Relaxed structures from a DFT study of gaseous NF2Cl; name: chlorodifluoroamine

They can include metastable forms and fragments. An ion may have rearranged or come apart. Learned potentials proposed many of the starting structures.

The neutral form of NF2Cl (1 Cl, 2 F and 1 N atoms, singlet), relaxed in ωB97X-D3(BJ):
4
pbc="F F F"
N -0.027 -0.378 0.288
F 1.285 -0.136 -0.051
F -0.585 -0.677 -0.934
Cl -0.673 1.19 0.696

The cation of NF2Cl (1 Cl, 2 F and 1 N atoms, charge +1, doublet), relaxed in ωB97X-D3(BJ):
4
pbc="F F F"
N -0.004 -0.181 0.12
F 1.285 -0.205 -0.012
F -0.583 -0.747 -0.892
Cl -0.698 1.133 0.784

The anion of NF2Cl (1 Cl, 2 F and 1 N atoms, charge -1, doublet), relaxed in ωB97X-D3(BJ):
4
pbc="F F F"
N 0.088 -0.724 -0.261
F 1.336 -0.422 0.176
F -0.004 -0.012 -1.412
Cl -1.42 1.159 1.497
